Relaxed structures: Pnma NiSi(001) on P-3m1 PtTe2(0001)

7 cells of NiSi(001) on 8 of PtTe2(0001), with [2-10] along [5-4-10]; the film is strained by −0.2% and −4.7% in the plane and +3.4% along its normal. The learned potential PET-MAD placed the film on the substrate, for up to three pairs of terminations. DFT then relaxed up to 6 Å on each side of the interface, with the rest of the substrate held and the rest of the film rigid, and the same atoms of each slab alone.

The interface (70 Ni, 24 Pt, 70 Si and 48 Te atoms), relaxed in r2SCAN+rVV10:
212
Lattice="-2.0212 10.5025 0 -10.1061 -3.5008 0 0 0 43.2" pbc="T T F"
Te -8.089 -2.338 7.214
Te -10.11 1.163 7.214
Te -6.068 1.163 7.214
Te -2.026 1.163 7.214
Te -8.089 4.663 7.214
Te -4.047 4.663 7.214
Te -6.068 8.164 7.214
Te -2.026 8.164 7.214
Pt -8.088 -0.005 8.597
Pt -4.046 -0.005 8.597
Pt -10.109 3.496 8.597
Pt -6.067 3.496 8.597
Pt -2.025 3.496 8.597
Pt -8.088 6.997 8.597
Pt -4.046 6.997 8.597
Pt -2.025 10.498 8.597
Te -10.111 -1.171 9.955
Te -6.068 -1.171 9.955
Te -8.089 2.33 9.955
Te -4.047 2.33 9.955
Te -10.111 5.831 9.955
Te -6.068 5.831 9.955
Te -2.026 5.831 9.955
Te -4.047 9.332 9.955
Te -8.085 -2.334 12.605
Te -10.106 1.167 12.605
Te -6.064 1.167 12.605
Te -2.021 1.167 12.605
Te -8.085 4.668 12.605
Te -4.042 4.668 12.605
Te -6.064 8.169 12.605
Te -2.021 8.169 12.605
Pt -8.085 0 13.967
Pt -4.042 0 13.967
Pt 0 0 13.967
Pt -10.106 3.501 13.967
Pt -6.064 3.501 13.967
Pt -2.021 3.501 13.967
Pt -8.085 7.002 13.967
Pt -4.042 7.002 13.967
Te -10.106 -1.167 15.33
Te -6.064 -1.167 15.33
Te -8.085 2.334 15.33
Te -4.042 2.334 15.33
Te -10.106 5.835 15.33
Te -6.064 5.835 15.33
Te -2.021 5.835 15.33
Te -4.042 9.336 15.33
Te -2.005 8.136 17.63
Te -8.026 4.616 17.749
Te -4.054 4.543 17.902
Te -6.078 8.291 17.896
Te -8.165 -2.155 18.013
Te -10.059 1.06 17.982
Te -2.247 1.168 18.315
Te -5.931 1.044 18.452
Pt -4.002 7 19.018
Pt -10.086 3.488 19.052
Pt -8.119 7.008 19.114
Pt -0.048 0.019 19.206
Pt -6.059 3.534 19.372
Pt -2.049 3.553 19.399
Pt -8.12 0.016 19.615
Pt -4.043 -0.203 19.939
Te -10.126 5.84 20.337
Te -6.093 5.928 20.45
Te -1.985 6.027 20.535
Te -3.806 9.168 20.665
Te -8.182 2.486 20.77
Te -6.168 -1.558 21.037
Te -10.172 -1.012 21.02
Te -4.082 3.122 21.347
Si -4.139 0.344 22.279
Si -3.766 5.474 22.721
Si -10.637 1.013 22.802
Si -10.002 6.726 22.752
Si -6.868 5.606 22.925
Si -1.163 -0.277 22.978
Si -7.308 0.947 23.025
Ni -1.775 6.492 23.242
Ni -9.592 -2.305 23.316
Ni -5.409 2.06 23.327
Ni -8.973 2.537 23.314
Ni -8.027 7.595 23.311
Ni -2.583 1.611 23.401
Ni -5.228 7.117 23.427
Ni -5.662 -0.382 23.898
Ni -3.025 -0.787 24.028
Ni -8.783 5.208 23.98
Ni -11.543 5.637 24.005
Ni -9.041 0.095 24.121
Ni -2.37 4.177 24.052
Ni -5.234 4.581 24.158
Si -7.155 3.41 24.43
Si -3.366 7.962 24.387
Si -7.614 -1.641 24.48
Si -0.875 2.433 24.631
Si -10.33 3.779 24.657
Si -3.919 2.784 24.82
Si -6.551 8.291 24.788
Si -9.513 -3.188 25.478
Si -5.732 1.248 25.5
Si -8.906 1.773 25.54
Si -2.044 5.814 25.491
Si -8.375 6.765 25.535
Si -2.585 0.751 25.604
Si -5.159 6.281 25.577
Ni -7.466 -0.06 26.19
Ni -10.71 0.478 26.222
Ni -6.963 4.925 26.182
Ni -10.131 5.461 26.219
Ni -3.157 9.438 26.175
Ni -4.361 -0.531 26.264
Ni -3.75 4.49 26.267
Ni -7.839 -2.528 26.826
Ni -7.209 2.445 26.834
Ni -10.429 2.962 26.847
Ni -0.839 1.455 26.868
Ni -4.092 1.984 26.938
Ni -3.46 6.974 26.856
Ni -6.662 7.455 26.906
Si -9.204 -0.708 27.52
Si -2.275 3.264 27.545
Si -5.493 3.795 27.542
Si -8.642 4.259 27.519
Si -1.713 8.285 27.546
Si -4.864 8.773 27.521
Si -6.06 -1.232 27.552
Si -1.054 -0.168 28.405
Si -4.231 0.332 28.405
Si -7.407 0.832 28.405
Si -10.583 1.332 28.405
Si -3.653 5.333 28.405
Si -6.829 5.833 28.405
Si -10.006 6.333 28.405
Ni -9.397 -2.359 29.076
Ni -2.467 1.642 29.076
Ni -5.643 2.142 29.076
Ni -8.819 2.642 29.076
Ni -1.889 6.644 29.076
Ni -5.066 7.144 29.076
Ni -8.242 7.644 29.076
Ni -2.757 -0.857 29.745
Ni -5.933 -0.357 29.745
Ni -9.11 0.143 29.745
Ni -2.18 4.144 29.745
Ni -5.356 4.644 29.745
Ni -8.532 5.144 29.745
Ni -11.708 5.644 29.745
Si -7.697 -1.669 30.414
Si -0.767 2.332 30.414
Si -3.943 2.832 30.414
Si -7.119 3.332 30.414
Si -10.295 3.833 30.414
Si -3.365 7.834 30.414
Si -6.542 8.334 30.414
Si -9.495 -3.229 31.27
Si -2.565 0.772 31.27
Si -5.741 1.273 31.27
Si -8.918 1.773 31.27
Si -1.988 5.774 31.27
Si -5.164 6.274 31.27
Si -8.34 6.774 31.27
Ni -4.329 -0.536 31.954
Ni -7.505 -0.035 31.954
Ni -10.681 0.465 31.954
Ni -3.752 4.466 31.954
Ni -6.928 4.966 31.954
Ni -10.104 5.466 31.954
Ni -3.174 9.467 31.954
Ni -7.794 -2.549 32.589
Ni -0.864 1.452 32.589
Ni -4.04 1.952 32.589
Ni -7.216 2.452 32.589
Ni -10.392 2.952 32.589
Ni -3.462 6.953 32.589
Ni -6.639 7.454 32.589
Si -6.03 -1.238 33.264
Si -9.207 -0.738 33.264
Si -2.277 3.263 33.264
Si -5.453 3.763 33.264
Si -8.629 4.263 33.264
Si -1.699 8.264 33.264
Si -4.875 8.764 33.264
Si -1.059 -0.163 34.186
Si -4.235 0.337 34.186
Si -7.411 0.837 34.186
Si -10.587 1.337 34.186
Si -3.658 5.338 34.186
Si -6.834 5.839 34.186
Si -10.01 6.339 34.186
Ni -9.4 -2.374 34.764
Ni -2.47 1.627 34.764
Ni -5.647 2.127 34.764
Ni -8.823 2.627 34.764
Ni -1.893 6.628 34.764
Ni -5.069 7.128 34.764
Ni -8.245 7.628 34.764
Ni -2.764 -0.915 35.423
Ni -5.941 -0.415 35.423
Ni -9.117 0.085 35.423
Ni -2.187 4.086 35.423
Ni -5.363 4.586 35.423
Ni -8.539 5.087 35.423
Ni -11.716 5.587 35.423
Si -7.712 -1.659 36.016
Si -0.782 2.342 36.016
Si -3.959 2.842 36.016
Si -7.135 3.342 36.016
Si -10.311 3.842 36.016
Si -3.381 7.843 36.016
Si -6.557 8.343 36.016

The strained slab of Pnma NiSi(001) alone (70 Ni and 70 Si atoms), relaxed in r2SCAN+rVV10:
140
Lattice="-2.0212 10.5025 0 -10.1061 -3.5008 0 0 0 26.88" pbc="T T F"
Si -10.047 6.733 6.742
Si -7.458 1.287 6.776
Si -3.672 5.824 6.796
Si -3.112 10.107 6.84
Si -10.637 1.066 6.948
Si -4.268 0.191 7.025
Si -6.869 5.579 7.007
Ni -5.498 2.093 7.412
Ni -1.672 6.521 7.432
Ni -8.072 7.492 7.417
Ni -9.662 -2.38 7.458
Ni -2.41 1.457 7.483
Ni -9.103 2.626 7.466
Ni -5.337 7.154 7.506
Ni -6.241 -0.273 7.966
Ni -2.491 4.211 7.965
Ni -5.113 4.58 8.047
Ni -8.833 5.183 7.985
Ni -8.895 0.091 8.051
Ni -11.512 5.608 8.053
Ni -2.733 -0.921 8.228
Si -7.16 3.46 8.393
Si -3.316 7.829 8.499
Si -7.718 -1.804 8.595
Si -0.84 2.562 8.591
Si -6.675 8.53 8.691
Si -3.871 2.711 8.769
Si -10.338 3.813 8.864
Si -5.803 1.29 9.532
Si -9.535 -3.228 9.564
Si -8.888 1.749 9.576
Si -2.035 5.718 9.579
Si -5.164 6.257 9.574
Si -8.356 6.717 9.573
Si -2.532 0.738 9.67
Ni -6.919 4.916 10.211
Ni -4.387 -0.51 10.308
Ni -7.497 -0.073 10.274
Ni -10.662 0.453 10.297
Ni -3.785 4.443 10.301
Ni -10.149 5.479 10.32
Ni -3.121 9.401 10.257
Ni -7.831 -2.548 10.897
Ni -0.837 1.457 10.948
Ni -4.096 1.954 10.941
Ni -7.222 2.45 10.913
Ni -3.488 6.947 10.909
Ni -6.662 7.447 10.912
Ni -10.416 2.937 10.955
Si -6.058 -1.249 11.608
Si -9.195 -0.732 11.606
Si -2.287 3.248 11.583
Si -5.488 3.77 11.607
Si -8.625 4.254 11.571
Si -1.72 8.253 11.625
Si -4.882 8.758 11.561
Si -1.056 -0.18 12.469
Si -4.232 0.32 12.469
Si -7.409 0.82 12.469
Si -10.585 1.32 12.469
Si -3.655 5.321 12.469
Si -6.831 5.821 12.469
Si -10.007 6.321 12.469
Ni -9.398 -2.37 13.14
Ni -2.468 1.63 13.14
Ni -5.645 2.131 13.14
Ni -8.821 2.631 13.14
Ni -1.891 6.632 13.14
Ni -5.067 7.132 13.14
Ni -8.243 7.632 13.14
Ni -2.759 -0.869 13.809
Ni -5.935 -0.369 13.809
Ni -9.111 0.131 13.809
Ni -2.181 4.132 13.809
Ni -5.358 4.632 13.809
Ni -8.534 5.132 13.809
Ni -11.71 5.632 13.809
Si -7.698 -1.681 14.478
Si -0.768 2.32 14.478
Si -3.944 2.821 14.478
Si -7.121 3.321 14.478
Si -10.297 3.821 14.478
Si -3.367 7.822 14.478
Si -6.543 8.322 14.478
Si -9.497 -3.24 15.334
Si -2.567 0.761 15.334
Si -5.743 1.261 15.334
Si -8.919 1.761 15.334
Si -1.989 5.762 15.334
Si -5.165 6.262 15.334
Si -8.342 6.762 15.334
Ni -4.331 -0.547 16.018
Ni -7.507 -0.047 16.018
Ni -10.683 0.453 16.018
Ni -3.753 4.454 16.018
Ni -6.929 4.954 16.018
Ni -10.105 5.454 16.018
Ni -3.176 9.455 16.018
Ni -7.795 -2.561 16.653
Ni -0.865 1.44 16.653
Ni -4.042 1.94 16.653
Ni -7.218 2.441 16.653
Ni -10.394 2.941 16.653
Ni -3.464 6.941 16.653
Ni -6.64 7.442 16.653
Si -6.032 -1.25 17.328
Si -9.208 -0.75 17.328
Si -2.278 3.251 17.328
Si -5.454 3.751 17.328
Si -8.631 4.251 17.328
Si -1.701 8.252 17.328
Si -4.877 8.752 17.328
Si -1.06 -0.175 18.25
Si -4.237 0.325 18.25
Si -7.413 0.826 18.25
Si -10.589 1.326 18.25
Si -3.659 5.327 18.25
Si -6.835 5.827 18.25
Si -10.012 6.327 18.25
Ni -9.402 -2.386 18.828
Ni -2.472 1.615 18.828
Ni -5.648 2.115 18.828
Ni -8.824 2.615 18.828
Ni -1.894 6.616 18.828
Ni -5.071 7.116 18.828
Ni -8.247 7.617 18.828
Ni -2.766 -0.927 19.487
Ni -5.942 -0.427 19.487
Ni -9.118 0.074 19.487
Ni -2.188 4.074 19.487
Ni -5.365 4.575 19.487
Ni -8.541 5.075 19.487
Ni -11.717 5.575 19.487
Si -7.714 -1.671 20.08
Si -0.784 2.33 20.08
Si -3.96 2.83 20.08
Si -7.136 3.33 20.08
Si -10.313 3.83 20.08
Si -3.383 7.831 20.08
Si -6.559 8.331 20.08
